Relaxed crystal structures

PmCo5 (P6/mmm), relaxed in r2SCAN:
{"group": "P6/mmm", "cell": {"a": 5.036, "c": 3.874}, "sites": [["Pm", "1a", 0, 0, 0], ["Co", "2c", "1/3", "2/3", 0], ["Co", "3g", 0.5, 0, 0.5]]}
